Relaxed structures from a DFT study of these cases:
- tricarbonyl(trimethylenemethane)ruthenium adsorbed on AlN(0001), with NH2 on three in four of the top Al atoms and NH3 on the rest
- the reaction Ru(tmm)(CO)3 → Ru(tmm)(CO)2* + CO (Ru(tmm)(CO)3 = tricarbonyl(trimethylenemethane)ruthenium) on AlN(0001), with NH2 on three in four of the top Al atoms and NH3 on the rest
- the reaction N-H* + Ru(tmm)(CO)3 → N-Ru(CO)3(tmm·H)* (with one of the surface's NH2 pulled off it and onto the Ru in the product's settled form, so that the unit has no bond to the surface; Ru(tmm)(CO)3 = tricarbonyl(trimethylenemethane)ruthenium) on AlN(0001), with NH2 on three in four of the top Al atoms and NH3 on the rest

They can include metastable forms and reference structures, such as a clean host or a free molecule. Learned potentials proposed many of the starting structures, and made any amorphous part.

A slab (Al48C6H42N60O2Ru), relaxed in r2SCAN+rVV10 with the first 57 atoms held:
159
Lattice="10.7517 0 0 -5.3759 9.3113 0 0 0 32.5" pbc="T T F"
H 1.787 0.009 6
H -0.886 1.552 6
H 1.786 3.095 6
H 7.163 3.113 6
H 4.49 4.656 6
H 1.787 6.216 6
H 7.163 6.199 6
H -0.885 7.759 6
H 1.787 9.303 6
N 7.169 0.002 7.022
N 4.48 1.552 7.023
N 9.854 1.552 7.022
N 1.793 3.106 7.022
N 7.169 3.103 7.022
N -0.896 4.656 7.023
N 4.478 4.656 7.022
N -3.583 6.209 7.023
N 1.793 6.206 7.022
N -0.897 7.76 7.023
N 4.48 7.759 7.023
N -3.583 9.31 7.023
Al 3.621 0.063 7.587
Al 0.896 1.552 7.617
Al 6.199 1.552 7.587
Al 3.62 3.041 7.587
Al -1.755 3.167 7.587
Al 0.823 4.656 7.587
Al 6.272 4.656 7.617
Al -1.755 6.144 7.587
Al 3.62 6.271 7.587
Al 0.896 7.76 7.617
Al 6.199 7.759 7.587
Al 3.621 9.248 7.587
N 3.584 0 9.482
N 8.96 0 9.482
N 0.896 1.552 9.482
N 6.272 1.552 9.482
N -1.792 3.104 9.482
N 3.584 3.104 9.482
N 0.896 4.656 9.482
N 6.272 4.656 9.482
N -1.792 6.207 9.482
N 3.584 6.207 9.482
N -4.48 7.759 9.482
N 0.896 7.759 9.482
Al 1.792 0 10.07
Al 7.168 0 10.07
Al -0.896 1.552 10.07
Al 4.48 1.552 10.07
Al 1.792 3.104 10.07
Al 7.168 3.104 10.07
Al -0.896 4.656 10.07
Al 4.48 4.656 10.07
Al -3.584 6.207 10.07
Al 1.792 6.207 10.07
Al -0.896 7.759 10.07
Al 4.48 7.759 10.07
N 1.792 0.005 11.947
N 4.484 4.652 11.948
N 1.794 6.214 11.948
N 7.159 6.206 11.949
N -0.89 7.759 11.949
N -0.891 1.548 11.953
N 4.481 1.552 11.958
N 1.786 3.101 11.951
N 7.169 3.108 11.951
N -0.897 4.654 11.953
N 4.481 7.759 11.962
N 1.789 9.31 11.951
Al 8.953 0.002 12.569
Al 0.897 1.548 12.583
Al 6.279 1.555 12.568
Al 3.577 3.108 12.56
Al 8.96 3.097 12.567
Al 0.9 4.663 12.557
Al 6.27 4.653 12.582
Al -1.799 6.21 12.55
Al 3.585 6.198 12.566
Al -4.473 7.766 12.566
Al 0.9 7.76 12.582
Al -1.795 9.306 12.556
N 3.566 3.101 14.44
N 0.897 4.678 14.434
N -1.806 6.209 14.422
N 3.595 6.191 14.449
N -1.793 9.304 14.438
N 0.902 1.543 14.464
N 6.275 1.562 14.452
N -1.781 3.095 14.451
N 6.269 4.652 14.459
N -4.467 7.78 14.453
N 0.899 7.759 14.46
N 3.572 9.307 14.453
Al 4.473 1.55 14.968
Al -0.898 4.664 14.972
Al 4.482 7.756 14.977
Al 1.816 0.013 15.09
Al 7.155 0.003 15.095
Al 9.859 1.538 15.085
Al 1.767 3.118 15.057
Al 7.179 3.111 15.092
Al 4.483 4.63 15.086
Al 1.805 6.218 15.083
Al 7.16 6.207 15.062
Al -0.897 7.745 15.052
N 7.009 0.042 16.94
N 9.9 1.366 16.922
N 4.47 1.503 16.897
N 1.561 3.122 16.875
N 7.315 3.198 16.932
N 4.523 4.424 16.924
N -0.939 4.755 16.902
N 7.019 6.211 16.913
N 1.915 6.336 16.926
N -0.871 7.642 16.902
N 4.499 7.683 16.909
N -3.604 9.301 17.028
H 0.844 0.429 17.134
H 5.275 0.931 17.191
H 4.586 2.469 17.23
H -1.832 4.358 17.22
H 7.038 5.245 17.234
H -0.876 5.76 17.171
H 5.314 7.11 17.203
H 3.608 7.265 17.216
H -0.059 8.17 17.219
H -3.795 8.318 17.224
H 3.625 1.095 17.305
H -0.157 4.207 17.27
H 4.583 8.623 17.296
H 7.212 0.891 17.447
H 9.093 1.028 17.425
H 1.763 2.291 17.414
H 7.999 2.623 17.402
H 1.796 3.918 17.448
H 3.672 4.17 17.406
H 2.492 5.678 17.431
H -2.986 6.652 17.434
H -1.653 8.085 17.373
H -0.364 2.057 17.477
H 6.482 3.282 17.499
H 5.048 5.056 17.514
H 1.083 6.51 17.474
H 1.948 8.554 17.475
H -2.124 6.936 19.242
H -0.525 8.832 19.153
Ru 2.052 0.277 19.444
C 2.11 2.136 19.638
C 0.192 0.098 19.671
C 4.254 0.015 19.909
O 2.218 3.247 19.942
O 4.452 9.304 19.949
C -2.689 7.474 19.994
H 4.708 0.881 20.377
H -3.448 6.906 20.518
C -2.032 8.54 20.677
C -2.883 9.304 21.545
H 2.902 0.869 22.034
H -3.667 8.79 22.088

A slab (Al48C6H42N60O2Ru), relaxed in r2SCAN+rVV10 with the first 57 atoms held:
159
Lattice="10.7517 0 0 -5.3759 9.3113 0 0 0 32.5" pbc="T T F"
H 1.787 0.009 6
H -0.886 1.552 6
H 1.786 3.095 6
H 7.163 3.113 6
H 4.49 4.656 6
H 1.787 6.216 6
H 7.163 6.199 6
H -0.885 7.759 6
H 1.787 9.303 6
N 7.169 0.002 7.022
N 4.48 1.552 7.023
N 9.854 1.552 7.022
N 1.793 3.106 7.022
N 7.169 3.103 7.022
N -0.896 4.656 7.023
N 4.478 4.656 7.022
N -3.583 6.209 7.023
N 1.793 6.206 7.022
N -0.897 7.76 7.023
N 4.48 7.759 7.023
N -3.583 9.31 7.023
Al 3.621 0.063 7.587
Al 0.896 1.552 7.617
Al 6.199 1.552 7.587
Al 3.62 3.04 7.587
Al -1.755 3.167 7.587
Al 0.823 4.656 7.587
Al 6.272 4.656 7.617
Al -1.755 6.144 7.587
Al 3.62 6.271 7.587
Al 0.896 7.76 7.617
Al 6.199 7.759 7.587
Al 3.621 9.248 7.587
N 3.584 0 9.482
N 8.96 0 9.482
N 0.896 1.552 9.482
N 6.272 1.552 9.482
N -1.792 3.104 9.482
N 3.584 3.104 9.482
N 0.896 4.656 9.482
N 6.272 4.656 9.482
N -1.792 6.208 9.482
N 3.584 6.208 9.482
N -4.48 7.759 9.482
N 0.896 7.759 9.482
Al 1.792 0 10.07
Al 7.168 0 10.07
Al -0.896 1.552 10.07
Al 4.48 1.552 10.07
Al 1.792 3.104 10.07
Al 7.168 3.104 10.07
Al -0.896 4.656 10.07
Al 4.48 4.656 10.07
Al -3.584 6.208 10.07
Al 1.792 6.208 10.07
Al -0.896 7.759 10.07
Al 4.48 7.759 10.07
N 1.79 0.005 11.946
N 1.786 3.102 11.95
N 7.169 3.109 11.949
N 4.484 4.652 11.948
N 1.793 6.213 11.949
N -0.891 7.759 11.948
N 1.788 9.309 11.949
N -0.89 1.549 11.953
N 4.48 1.552 11.96
N -0.895 4.656 11.954
N 7.161 6.207 11.95
N 4.482 7.758 11.959
Al 8.953 0.001 12.562
Al 0.899 1.551 12.584
Al 6.281 1.555 12.564
Al 3.576 3.109 12.562
Al 8.959 3.099 12.564
Al 0.901 4.661 12.563
Al 6.27 4.654 12.581
Al -1.797 6.211 12.554
Al 3.585 6.198 12.565
Al -4.473 7.767 12.566
Al 0.898 7.759 12.583
Al -1.797 9.304 12.558
N 6.278 1.562 14.446
N -1.784 3.098 14.446
N 3.565 3.102 14.442
N 0.9 4.672 14.444
N -1.803 6.211 14.427
N 3.596 6.191 14.448
N -1.799 9.301 14.44
N 3.57 9.304 14.441
N 0.905 1.546 14.466
N 6.27 4.653 14.458
N -4.468 7.78 14.453
N 0.897 7.759 14.462
Al 4.476 1.549 14.952
Al -0.898 4.663 14.975
Al 4.48 7.758 14.972
Al 1.809 0.014 15.098
Al 7.156 0.004 15.09
Al 9.855 1.536 15.063
Al 1.771 3.114 15.079
Al 7.179 3.111 15.095
Al 4.485 4.631 15.085
Al 1.805 6.218 15.082
Al 7.161 6.206 15.058
Al -0.896 7.749 15.066
N 7.019 0.044 16.933
N 9.891 1.362 16.893
N 4.474 1.465 16.87
N 1.585 3.123 16.908
N 7.306 3.198 16.936
N 4.527 4.432 16.918
N -0.932 4.746 16.906
N 7.048 6.222 16.915
N 1.931 6.331 16.926
N -0.867 7.645 16.916
N 4.497 7.685 16.906
N -3.643 9.3 17.038
H 0.792 0.41 17.125
H 5.269 0.875 17.16
H 4.598 2.414 17.239
H -1.823 4.352 17.231
H 7.052 5.255 17.237
H -0.868 5.75 17.177
H 5.312 7.113 17.193
H 3.607 7.259 17.207
H -3.803 8.31 17.227
H 3.616 1.058 17.25
H -0.15 4.2 17.278
H -0.044 8.136 17.259
H 4.583 8.62 17.307
H 7.195 0.895 17.447
H 9.062 1.049 17.376
H -0.409 2.089 17.428
H 7.986 2.639 17.429
H 3.704 4.114 17.41
H 2.53 5.668 17.399
H -2.901 6.631 17.379
H -1.631 8.08 17.421
H 1.772 2.307 17.477
H 6.472 3.299 17.498
H 1.809 3.938 17.459
H 5.058 5.033 17.532
H 1.103 6.477 17.488
H 1.946 8.554 17.47
H 6.17 7.031 19.249
H -2.102 7.053 19.267
Ru 1.957 0.355 19.425
C 0.534 1.558 19.603
C 3.268 1.681 19.566
O 4.047 2.502 19.809
O -0.324 2.284 19.875
C 6.174 7.805 20.009
C -2.152 7.858 19.99
H 5.233 8.004 20.508
H -1.214 8.113 20.468
C -3.363 8.043 20.718
C -3.381 9.217 21.546
H 2.91 0.202 22.045
H 1.079 0.163 22.065

A slab (Al48C7H42N60O3Ru), relaxed in r2SCAN+rVV10 with the first 57 atoms held:
161
Lattice="10.7517 0 0 -5.3759 9.3113 0 0 0 32.5" pbc="T T F"
H 1.787 0.009 6
H -0.886 1.552 6
H 1.786 3.095 6
H 7.163 3.113 6
H 4.49 4.656 6
H 1.787 6.216 6
H 7.163 6.199 6
H -0.885 7.759 6
H 1.787 9.303 6
N 7.169 0.002 7.022
N 4.48 1.552 7.023
N 9.854 1.552 7.022
N 1.793 3.106 7.022
N 7.169 3.103 7.022
N -0.896 4.656 7.023
N 4.478 4.656 7.022
N -3.583 6.209 7.023
N 1.793 6.206 7.022
N -0.897 7.76 7.023
N 4.48 7.759 7.023
N -3.583 9.31 7.023
Al 3.621 0.063 7.587
Al 0.896 1.552 7.617
Al 6.199 1.552 7.587
Al 3.62 3.04 7.587
Al -1.755 3.167 7.587
Al 0.823 4.656 7.587
Al 6.272 4.656 7.617
Al -1.755 6.144 7.587
Al 3.62 6.271 7.587
Al 0.896 7.76 7.617
Al 6.199 7.759 7.587
Al 3.621 9.248 7.587
N 3.584 0 9.482
N 8.96 0 9.482
N 0.896 1.552 9.482
N 6.272 1.552 9.482
N -1.792 3.104 9.482
N 3.584 3.104 9.482
N 0.896 4.656 9.482
N 6.272 4.656 9.482
N -1.792 6.208 9.482
N 3.584 6.208 9.482
N -4.48 7.759 9.482
N 0.896 7.759 9.482
Al 1.792 0 10.07
Al 7.168 0 10.07
Al -0.896 1.552 10.07
Al 4.48 1.552 10.07
Al 1.792 3.104 10.07
Al 7.168 3.104 10.07
Al -0.896 4.656 10.07
Al 4.48 4.656 10.07
Al -3.584 6.208 10.07
Al 1.792 6.208 10.07
Al -0.896 7.759 10.07
Al 4.48 7.759 10.07
N 1.791 3.105 11.943
N 7.163 3.111 11.945
N 1.798 6.215 11.95
N 7.16 6.204 11.948
N -0.891 7.756 11.947
N -3.576 9.306 11.945
N 1.779 9.308 11.945
N -0.892 1.547 11.982
N 4.477 1.556 11.957
N -0.896 4.663 11.953
N 4.483 4.656 11.954
N 4.481 7.755 11.95
Al 0.935 1.546 12.543
Al 8.943 3.126 12.529
Al 3.558 9.278 12.539
Al 6.271 1.557 12.568
Al 3.58 3.113 12.575
Al 0.907 4.667 12.563
Al 6.267 4.659 12.593
Al -1.805 6.22 12.567
Al 3.589 6.205 12.591
Al -4.479 7.756 12.58
Al 0.892 7.753 12.591
Al -1.782 9.302 12.571
N 0.911 1.535 14.434
N 6.273 1.57 14.442
N -1.783 3.102 14.433
N 0.901 4.671 14.433
N -1.812 6.209 14.44
N -1.774 9.302 14.448
N 3.553 9.309 14.434
N 3.554 3.107 14.452
N 6.278 4.644 14.467
N 3.605 6.215 14.469
N -4.476 7.769 14.451
N 0.899 7.758 14.463
Al 9.864 1.535 14.69
Al 4.472 1.56 14.993
Al -0.886 4.679 14.969
Al 7.131 0.009 15.095
Al 1.762 3.116 15.102
Al 7.171 3.107 15.104
Al 4.483 4.647 15.104
Al 1.816 6.212 15.109
Al 7.145 6.212 15.104
Al -0.887 7.739 15.097
Al 4.497 7.774 15.099
Al -3.557 9.297 15.093
N 6.961 0.021 16.93
N 1.927 0.149 16.925
N 4.491 1.608 16.917
N 1.462 3.055 16.912
N 7.38 3.178 16.93
N 4.552 4.45 16.944
N -0.905 4.612 16.874
N 1.894 6.086 16.94
N 7.025 6.246 16.928
N -0.876 7.529 16.93
N 4.508 8.107 16.909
H 5.309 1.059 17.231
H 4.573 2.614 17.187
H -0.141 3.966 17.152
H -1.826 4.241 17.164
H -0.754 5.558 17.242
H 3.613 1.22 17.276
H 5.209 5.121 17.335
H -1.76 7.235 17.331
H 3.587 8.306 17.278
H 1.617 8.408 17.342
H 1.023 0 17.364
H 1.714 2.181 17.362
H 7.972 2.521 17.44
H 1.799 3.862 17.429
H 3.658 4.601 17.399
H 2.739 6.422 17.381
H -2.798 8.819 17.361
H 7.517 0.646 17.504
H 6.526 3.312 17.461
H 7.252 5.446 17.501
H 1.099 6.427 17.467
H -3.8 7.083 17.483
H 4.945 7.402 17.491
H -0.431 8.21 17.529
H 9.795 0.693 18.02
N 9.542 1.478 18.627
H -0.392 2.085 18.554
H 8.431 3.775 19.289
H -0.587 4.067 19.555
O 2.05 7.889 19.787
O -4.135 8.395 19.861
C -1.555 3.953 20.041
C 2.835 8.687 20.022
C -5.071 8.999 20.119
H -1.782 4.897 20.548
Ru 9.496 0.658 20.61
H 7.127 2.475 20.844
C -1.542 2.892 21.093
H 0.595 2.906 21.236
C 8.014 2.221 21.413
C -0.308 2.46 21.635
C 4.108 9.198 22.349
H 7.834 1.852 22.414
H -0.24 2.147 22.669
O 4.158 8.696 23.377

A slab (Al48C6H42N60O2Ru), relaxed in r2SCAN+rVV10 with the first 57 atoms held:
159
Lattice="10.7517 0 0 -5.3759 9.3113 0 0 0 32.5" pbc="T T F"
H 1.787 0.009 6
H -0.886 1.552 6
H 1.786 3.095 6
H 7.163 3.113 6
H 4.49 4.656 6
H 1.787 6.216 6
H 7.163 6.199 6
H -0.885 7.759 6
H 1.787 9.303 6
N 7.169 0.002 7.022
N 4.48 1.552 7.023
N 9.854 1.552 7.022
N 1.793 3.106 7.022
N 7.169 3.103 7.022
N -0.896 4.656 7.023
N 4.478 4.656 7.022
N -3.583 6.209 7.023
N 1.793 6.206 7.022
N -0.897 7.76 7.023
N 4.48 7.759 7.023
N -3.583 9.31 7.023
Al 3.621 0.063 7.587
Al 0.896 1.552 7.617
Al 6.199 1.552 7.587
Al 3.62 3.041 7.587
Al -1.755 3.167 7.587
Al 0.823 4.656 7.587
Al 6.272 4.656 7.617
Al -1.755 6.144 7.587
Al 3.62 6.271 7.587
Al 0.896 7.76 7.617
Al 6.199 7.759 7.587
Al 3.621 9.248 7.587
N 3.584 0 9.482
N 8.96 0 9.482
N 0.896 1.552 9.482
N 6.272 1.552 9.482
N -1.792 3.104 9.482
N 3.584 3.104 9.482
N 0.896 4.656 9.482
N 6.272 4.656 9.482
N -1.792 6.207 9.482
N 3.584 6.207 9.482
N -4.48 7.759 9.482
N 0.896 7.759 9.482
Al 1.792 0 10.07
Al 7.168 0 10.07
Al -0.896 1.552 10.07
Al 4.48 1.552 10.07
Al 1.792 3.104 10.07
Al 7.168 3.104 10.07
Al -0.896 4.656 10.07
Al 4.48 4.656 10.07
Al -3.584 6.207 10.07
Al 1.792 6.207 10.07
Al -0.896 7.759 10.07
Al 4.48 7.759 10.07
N 1.791 0.006 11.946
N 7.164 3.108 11.949
N 7.165 6.205 11.946
N -0.888 7.758 11.948
N 1.791 9.306 11.948
N -0.891 1.548 11.951
N 4.48 1.554 11.957
N 1.789 3.102 11.953
N -0.894 4.656 11.953
N 4.482 4.655 11.951
N 1.792 6.211 11.955
N 4.479 7.76 11.961
Al 8.954 0.004 12.57
Al 6.278 1.548 12.557
Al 0.898 1.553 12.584
Al 3.579 3.109 12.569
Al 8.959 3.099 12.554
Al 0.9 4.657 12.57
Al 6.269 4.658 12.579
Al -1.795 6.211 12.556
Al 3.585 6.202 12.57
Al -4.472 7.763 12.559
Al 0.9 7.76 12.583
Al -1.794 9.306 12.555
N 6.279 1.542 14.439
N 8.958 3.099 14.425
N -1.797 6.211 14.432
N -4.467 7.768 14.436
N -1.79 9.303 14.43
N 8.946 0.003 14.459
N 0.899 1.554 14.464
N 3.578 3.102 14.456
N 0.895 4.663 14.457
N 6.267 4.661 14.456
N 3.592 6.202 14.457
N 0.903 7.762 14.466
Al 4.486 1.544 14.97
Al -0.907 4.653 14.982
Al 4.491 7.763 14.981
Al 1.802 0.008 15.073
Al 7.153 0.005 15.098
Al -0.897 1.558 15.075
Al 1.783 3.107 15.092
Al 7.17 3.107 15.054
Al 4.485 4.646 15.095
Al 1.802 6.212 15.083
Al 7.166 6.208 15.068
Al -0.891 7.753 15.057
N 1.907 0.098 16.931
N -0.852 1.497 16.928
N 4.494 1.511 16.901
N 1.657 3.171 16.935
N 7.212 3.156 16.893
N 4.512 4.521 16.94
N -1.007 4.659 16.918
N 7.077 6.239 16.926
N 1.909 6.314 16.921
N -0.846 7.678 16.907
N 4.631 7.801 16.911
N 1.885 9.263 17.024
H 1.985 8.24 17.134
H 8.213 0.293 17.165
H 3.614 1.047 17.198
H -0.044 2.04 17.232
H 4.534 2.475 17.247
H 6.336 3.54 17.246
H -1.899 4.193 17.188
H -0.989 5.638 17.241
H 5.491 7.272 17.177
H 4.714 8.786 17.214
H 1.128 0.599 17.343
H 5.291 1.009 17.301
H -0.226 4.134 17.314
H 7.055 5.308 17.331
H -0.008 8.069 17.323
H 9.133 1.912 17.444
H 7.287 2.261 17.363
H 1.757 4.079 17.367
H 3.67 4.226 17.413
H 2.647 5.816 17.396
H -2.883 6.676 17.383
H 3.821 7.391 17.37
H -1.599 8.181 17.361
H -3.493 8.515 17.409
H 5.012 5.171 17.531
H 1.111 6.383 17.535
H 2.035 2.466 17.552
H 0.005 7.103 19.249
H -1.207 9.27 19.174
Ru 7.075 0.162 19.447
C 7.528 1.97 19.673
C 3.459 8.873 19.693
C 4.86 0.336 19.918
O 7.801 3.035 20.024
C 0.663 7.525 19.999
O 4.505 8.496 20.005
H 4.575 1.27 20.39
H 1.299 6.826 20.53
C 0.229 8.7 20.683
C 1.215 9.281 21.548
H 6.368 0.911 22.034
H 1.882 8.622 22.092

A slab (Al48C6H42N60O2Ru), relaxed in r2SCAN+rVV10 with the first 57 atoms held:
159
Lattice="10.7517 0 0 -5.3759 9.3113 0 0 0 32.5" pbc="T T F"
H 1.787 0.009 6
H -0.886 1.552 6
H 1.786 3.095 6
H 7.163 3.113 6
H 4.49 4.656 6
H 1.787 6.216 6
H 7.163 6.199 6
H -0.885 7.759 6
H 1.787 9.303 6
N 7.169 0.002 7.022
N 4.48 1.552 7.023
N 9.854 1.552 7.022
N 1.793 3.106 7.022
N 7.169 3.103 7.022
N -0.896 4.656 7.023
N 4.478 4.656 7.022
N -3.583 6.209 7.023
N 1.793 6.206 7.022
N -0.897 7.76 7.023
N 4.48 7.759 7.023
N -3.583 9.31 7.023
Al 3.621 0.063 7.587
Al 0.896 1.552 7.617
Al 6.199 1.552 7.587
Al 3.62 3.04 7.587
Al -1.755 3.167 7.587
Al 0.823 4.656 7.587
Al 6.272 4.656 7.617
Al -1.755 6.144 7.587
Al 3.62 6.271 7.587
Al 0.896 7.76 7.617
Al 6.199 7.759 7.587
Al 3.621 9.248 7.587
N 3.584 0 9.482
N 8.96 0 9.482
N 0.896 1.552 9.482
N 6.272 1.552 9.482
N -1.792 3.104 9.482
N 3.584 3.104 9.482
N 0.896 4.656 9.482
N 6.272 4.656 9.482
N -1.792 6.208 9.482
N 3.584 6.208 9.482
N -4.48 7.759 9.482
N 0.896 7.759 9.482
Al 1.792 0 10.07
Al 7.168 0 10.07
Al -0.896 1.552 10.07
Al 4.48 1.552 10.07
Al 1.792 3.104 10.07
Al 7.168 3.104 10.07
Al -0.896 4.656 10.07
Al 4.48 4.656 10.07
Al -3.584 6.208 10.07
Al 1.792 6.208 10.07
Al -0.896 7.759 10.07
Al 4.48 7.759 10.07
N 1.79 0.005 11.944
N 7.162 3.107 11.95
N 7.165 6.203 11.947
N -0.888 7.757 11.947
N 1.79 9.307 11.948
N -0.892 1.548 11.952
N 4.48 1.554 11.959
N 1.79 3.103 11.95
N -0.895 4.656 11.953
N 4.482 4.656 11.951
N 1.791 6.212 11.956
N 4.479 7.76 11.958
Al 8.952 0.002 12.569
Al 6.28 1.548 12.562
Al 0.9 1.553 12.578
Al 3.579 3.11 12.568
Al 8.956 3.1 12.554
Al 0.899 4.657 12.568
Al 6.269 4.657 12.583
Al -1.795 6.211 12.557
Al 3.585 6.203 12.569
Al -4.474 7.761 12.557
Al 0.898 7.763 12.586
Al -1.794 9.303 12.552
N 6.28 1.543 14.447
N 8.954 3.101 14.426
N -1.796 6.211 14.434
N -4.47 7.766 14.434
N -1.793 9.298 14.426
N 8.945 0.001 14.456
N 0.904 1.555 14.454
N 3.577 3.104 14.453
N 0.894 4.662 14.454
N 6.267 4.658 14.462
N 3.593 6.204 14.454
N 0.901 7.768 14.47
Al 4.48 1.541 14.958
Al -0.907 4.653 14.981
Al 4.49 7.763 14.985
Al 1.799 0.007 15.065
Al 7.157 0.007 15.113
Al -0.891 1.557 15.054
Al 1.783 3.107 15.093
Al 7.169 3.106 15.072
Al 4.482 4.646 15.098
Al 1.799 6.215 15.071
Al 7.165 6.208 15.067
Al -0.893 7.755 15.067
N 1.892 0.089 16.924
N -0.861 1.5 16.9
N 4.464 1.467 16.879
N 1.661 3.156 16.936
N 7.206 3.166 16.918
N 4.506 4.542 16.939
N -0.997 4.658 16.918
N 7.083 6.243 16.928
N 1.924 6.314 16.909
N -0.842 7.671 16.916
N 4.625 7.8 16.921
N 1.908 9.276 17.046
H 8.245 0.285 17.179
H 3.58 0.998 17.17
H -0.058 2.031 17.235
H 6.319 3.553 17.242
H -1.888 4.2 17.197
H -0.975 5.639 17.238
H 5.487 7.275 17.181
H 1.98 8.254 17.176
H 4.695 8.784 17.229
H 1.11 0.582 17.339
H 5.26 0.95 17.261
H 4.506 2.413 17.262
H -0.216 4.128 17.311
H 7.064 5.31 17.326
H 2.664 5.756 17.315
H 0.008 8.011 17.349
H 9.111 1.957 17.355
H 7.275 2.285 17.417
H 1.79 4.045 17.396
H -2.86 6.67 17.366
H 3.813 7.379 17.369
H -1.572 8.165 17.415
H -3.493 8.502 17.393
H 2.018 2.428 17.539
H 3.728 4.166 17.46
H 5.036 5.158 17.538
H 1.112 6.279 17.509
H 2.82 7.017 19.3
H 0.331 7.076 19.274
Ru 7.035 0.359 19.424
C 5.717 1.677 19.549
C 8.439 1.59 19.628
O 4.922 2.484 19.785
O 9.262 2.336 19.94
C 2.812 7.811 20.038
C 0.384 7.88 19.997
H 3.75 8.009 20.542
H -0.556 8.141 20.469
C 1.592 8.062 20.732
C 1.608 9.243 21.549
H 6.066 0.236 22.038
H 7.897 0.193 22.07

A slab (Al48C7H42N60O3Ru), relaxed in r2SCAN+rVV10 with the first 57 atoms held:
161
Lattice="10.7517 0 0 -5.3759 9.3113 0 0 0 32.5" pbc="T T F"
H 1.787 0.009 6
H -0.886 1.552 6
H 1.786 3.095 6
H 7.163 3.113 6
H 4.49 4.656 6
H 1.787 6.216 6
H 7.163 6.199 6
H -0.885 7.759 6
H 1.787 9.303 6
N 7.169 0.002 7.022
N 4.48 1.552 7.023
N 9.854 1.552 7.022
N 1.793 3.106 7.022
N 7.169 3.103 7.022
N -0.896 4.656 7.023
N 4.478 4.656 7.022
N -3.583 6.209 7.023
N 1.793 6.206 7.022
N -0.897 7.76 7.023
N 4.48 7.759 7.023
N -3.583 9.31 7.023
Al 3.621 0.063 7.587
Al 0.896 1.552 7.617
Al 6.199 1.552 7.587
Al 3.62 3.041 7.587
Al -1.755 3.167 7.587
Al 0.823 4.656 7.587
Al 6.272 4.656 7.617
Al -1.755 6.144 7.587
Al 3.62 6.271 7.587
Al 0.896 7.76 7.617
Al 6.199 7.759 7.587
Al 3.621 9.248 7.587
N 3.584 0 9.482
N 8.96 0 9.482
N 0.896 1.552 9.482
N 6.272 1.552 9.482
N -1.792 3.104 9.482
N 3.584 3.104 9.482
N 0.896 4.656 9.482
N 6.272 4.656 9.482
N -1.792 6.207 9.482
N 3.584 6.207 9.482
N -4.48 7.759 9.482
N 0.896 7.759 9.482
Al 1.792 0 10.07
Al 7.168 0 10.07
Al -0.896 1.552 10.07
Al 4.48 1.552 10.07
Al 1.792 3.104 10.07
Al 7.168 3.104 10.07
Al -0.896 4.656 10.07
Al 4.48 4.656 10.07
Al -3.584 6.207 10.07
Al 1.792 6.207 10.07
Al -0.896 7.759 10.07
Al 4.48 7.759 10.07
N 1.791 0.007 11.946
N 7.163 6.203 11.945
N -0.889 7.757 11.946
N -0.892 1.549 11.952
N 4.48 1.554 11.958
N 1.787 3.103 11.952
N 7.169 3.109 11.951
N -0.894 4.654 11.959
N 4.483 4.651 11.951
N 1.793 6.212 11.951
N 4.478 7.759 11.958
N 1.787 9.31 11.952
Al 8.954 0.004 12.565
Al 0.896 1.554 12.583
Al 6.277 1.557 12.565
Al 3.576 3.107 12.567
Al 8.96 3.096 12.567
Al 0.903 4.661 12.568
Al 6.271 4.655 12.583
Al -1.798 6.211 12.553
Al 3.585 6.198 12.566
Al -4.473 7.762 12.552
Al 0.897 7.759 12.582
Al -1.792 9.304 12.553
N 6.274 1.566 14.449
N -1.805 6.211 14.428
N -4.47 7.768 14.427
N -1.789 9.298 14.428
N 3.572 9.308 14.45
N 0.896 1.553 14.463
N -1.783 3.094 14.452
N 3.565 3.1 14.452
N 0.902 4.675 14.454
N 6.27 4.655 14.461
N 3.596 6.192 14.451
N 0.897 7.759 14.462
Al 4.474 1.545 14.97
Al -0.9 4.664 14.97
Al 4.489 7.757 14.963
Al 1.802 0.004 15.064
Al 7.153 0.009 15.083
Al 9.858 1.537 15.089
Al 1.77 3.111 15.088
Al 7.179 3.114 15.089
Al 4.485 4.632 15.087
Al 1.809 6.225 15.086
Al 7.159 6.213 15.064
Al -0.897 7.749 15.064
N 7.003 0.033 16.927
N 1.876 0.089 16.927
N 9.9 1.381 16.936
N 4.426 1.458 16.898
N 1.588 3.155 16.929
N 7.295 3.217 16.934
N 4.529 4.446 16.927
N -0.948 4.748 16.898
N 7.039 6.232 16.926
N 1.952 6.359 16.933
N -0.857 7.633 16.927
N 4.584 7.751 16.893
H 1.027 0.555 17.243
H 5.217 0.877 17.206
H 3.527 1.011 17.176
H -1.847 4.354 17.207
H 7.052 5.264 17.243
H -0.886 5.752 17.173
H 5.424 7.195 17.167
H -0.029 8.133 17.246
H 4.69 8.731 17.189
H 4.519 2.399 17.286
H -0.18 4.198 17.285
H 3.719 7.356 17.27
H -0.327 2.085 17.441
H 7.938 2.614 17.424
H 1.772 4.018 17.42
H 3.684 4.159 17.4
H 2.603 5.728 17.382
H -2.919 6.65 17.397
H -1.621 8.107 17.395
H -3.53 8.499 17.389
H 1.967 8.515 17.399
H 7.223 0.859 17.462
H 9.07 1.131 17.45
H 1.887 2.38 17.506
H 6.43 3.301 17.452
H 5.04 5.087 17.518
H 1.122 6.438 17.507
H 2.619 8.539 19.497
H 4.388 9.049 19.509
O 5.671 2.212 19.74
O -0.54 3.443 19.762
C 3.448 8.976 20.041
C 6.666 1.973 20.255
C -1.287 2.74 20.271
Ru 8.286 1.532 21.171
C 3.469 8.859 21.465
H 0.098 0.358 21.625
H 1.334 8.5 21.593
C 9.888 0.279 22.115
C 2.189 8.933 22.097
C 7.964 2.654 22.684
H 9.897 0.325 23.197
H 2.142 8.963 23.179
O 7.781 3.292 23.615
